Relaxed surfaces of Ba5P32Th25La (P2/m)

Miller indices refer to the conventional cell with roughly a = 7.3 Å, b = 4.2 Å, c = 56.4 Å, beta = 92.6°. A slab's termination, or an adsorbate's site, needn't be the most stable one. Unless it was free, the lattice is the bulk crystal's, which may come from another functional.

A (001) slab with Ba beyond the crystal's formula (6 Ba, 1 La, 32 P and 25 Th atoms), relaxed in r2SCAN:
64
Lattice="4.2144 0 0 0 7.2848 0 0 0 72.1237" pbc="T T F"
Ba 0 0.021 8.294
P 2.107 6.063 10.09
P 0 2.346 10.205
Th 2.107 1.197 11.74
Th 0 4.784 11.664
P 2.107 3.62 13.409
P 0 7.213 13.421
Th 0 2.389 15.105
Th 2.107 6.025 15.112
P 2.107 1.173 16.761
P 0 4.814 16.765
Th 2.107 3.597 18.421
Th 0 7.244 18.419
P 0 2.386 20.112
P 2.107 6.03 20.112
Th 2.107 1.174 21.812
Th 0 4.817 21.811
P 2.107 3.604 23.391
P 0 7.245 23.392
Ba 0 2.39 25.55
Ba 2.107 6.032 25.55
P 2.107 1.179 27.714
P 0 4.819 27.716
Th 2.107 3.606 29.293
Th 0 7.252 29.289
P 0 2.388 31.002
P 2.107 6.043 30.992
Th 2.107 1.18 32.704
Th 0 4.824 32.675
P 2.107 3.647 34.324
P 0 7.218 34.357
La 0 2.396 36.062
Th 2.107 6.039 36.062
P 2.107 1.145 37.8
P 0 4.859 37.767
Th 2.107 3.613 39.42
Th 0 7.253 39.449
P 0 2.405 41.122
P 2.107 6.034 41.132
Th 2.107 1.186 42.831
Th 0 4.826 42.835
P 2.107 3.613 44.409
P 0 7.259 44.407
Ba 0 2.402 46.574
Ba 2.107 6.045 46.574
P 2.107 1.188 48.733
P 0 4.832 48.731
Th 2.107 3.618 50.312
Th 0 7.26 50.313
P 0 2.406 52.011
P 2.107 6.047 52.012
Th 2.107 1.196 53.703
Th 0 4.833 53.705
P 2.107 3.62 55.363
P 0 7.263 55.358
Th 0 2.403 57.019
Th 2.107 6.052 57.011
P 2.107 1.172 58.714
P 0 4.864 58.702
Th 2.107 3.596 60.383
Th 0 0.009 60.46
P 0 2.447 61.919
P 2.107 6.014 62.033
Ba 0 4.771 63.83

A (001) slab (10 Ba, 2 La, 64 P and 50 Th atoms), relaxed in r2SCAN:
126
Lattice="7.2848 0 0 0 8.4288 0 0 0 72.1237" pbc="T T F"
Ba 7.26 0 8.257
P 2.329 0 10.174
P 6.053 2.039 10.158
P 6.053 6.39 10.158
P 2.382 4.214 10.259
Th 4.825 4.214 11.502
Th 4.773 0 11.617
Th 1.187 2.136 11.63
Th 1.187 6.292 11.63
P 7.234 0 13.433
P 3.616 2.116 13.407
P 7.212 4.214 13.418
P 3.616 6.313 13.407
Th 2.384 0 15.119
Th 6.027 2.108 15.121
Th 2.392 4.214 15.122
Th 6.027 6.321 15.121
P 4.814 0 16.755
P 1.173 2.107 16.753
P 4.813 4.214 16.758
P 1.173 6.322 16.753
Th 7.246 0 18.413
Th 3.599 2.106 18.411
Th 7.244 4.214 18.407
Th 3.599 6.323 18.411
P 2.389 0 20.113
P 6.031 2.108 20.112
P 2.387 4.214 20.112
P 6.031 6.321 20.112
Th 4.815 0 21.813
Th 1.174 2.107 21.814
Th 4.818 4.214 21.814
Th 1.174 6.322 21.814
P 7.246 0 23.389
P 3.604 2.108 23.389
P 7.247 4.214 23.39
P 3.604 6.321 23.389
Ba 2.392 0 25.55
Ba 2.392 4.214 25.547
Ba 6.033 2.107 25.55
Ba 6.033 6.322 25.55
P 4.819 0 27.715
P 1.179 2.107 27.714
P 4.82 4.214 27.715
P 1.179 6.322 27.714
Th 7.253 0 29.287
Th 3.608 2.107 29.291
Th 7.253 4.214 29.287
Th 3.608 6.322 29.291
P 2.388 0 31.001
P 6.043 2.107 30.991
P 2.388 4.214 31.001
P 6.043 6.322 30.991
Th 4.825 0 32.672
Th 1.18 2.107 32.701
Th 4.825 4.214 32.672
Th 1.18 6.322 32.701
P 3.648 2.107 34.323
P 3.648 6.322 34.323
P 7.219 0 34.356
P 7.219 4.214 34.356
La 2.396 0 36.062
Th 6.039 2.107 36.062
La 2.396 4.214 36.062
Th 6.039 6.322 36.062
P 4.858 0 37.768
P 1.145 2.107 37.8
P 4.858 4.214 37.768
P 1.145 6.322 37.8
Th 3.612 2.107 39.422
Th 3.612 6.322 39.422
Th 7.253 0 39.452
Th 7.253 4.214 39.452
P 2.404 0 41.123
P 6.034 2.107 41.132
P 2.404 4.214 41.123
P 6.034 6.322 41.132
Th 4.824 0 42.836
Th 1.184 2.107 42.833
Th 4.825 4.214 42.836
Th 1.184 6.322 42.833
P 7.257 0 44.408
P 3.613 2.108 44.41
P 7.258 4.214 44.409
P 3.613 6.321 44.41
Ba 2.401 0 46.576
Ba 6.044 2.107 46.573
Ba 2.401 4.214 46.574
Ba 6.044 6.322 46.573
P 4.83 0 48.734
P 1.188 2.106 48.735
P 4.831 4.214 48.735
P 1.188 6.323 48.735
Th 7.259 0 50.309
Th 3.618 2.108 50.31
Th 7.263 4.214 50.311
Th 3.618 6.321 50.31
P 2.405 0 52.012
P 6.047 2.106 52.012
P 2.404 4.214 52.011
P 6.047 6.323 52.012
Th 4.833 0 53.717
Th 1.193 2.109 53.713
Th 4.831 4.214 53.711
Th 1.193 6.32 53.713
P 7.264 0 55.366
P 3.619 2.108 55.371
P 7.264 4.214 55.369
P 3.619 6.321 55.371
Th 2.4 0 57.002
Th 6.051 2.106 57.003
Th 2.408 4.214 57.005
Th 6.051 6.323 57.003
P 4.865 0 58.706
P 1.176 2.098 58.717
P 4.843 4.214 58.69
P 1.176 6.331 58.717
Th 3.606 2.078 60.494
Th 0.019 4.214 60.507
Th 3.606 6.351 60.494
Th 7.252 0 60.621
P 2.41 0 61.865
P 2.463 4.214 61.95
P 6.024 2.175 61.966
P 6.024 6.254 61.966
Ba 4.817 4.214 63.866
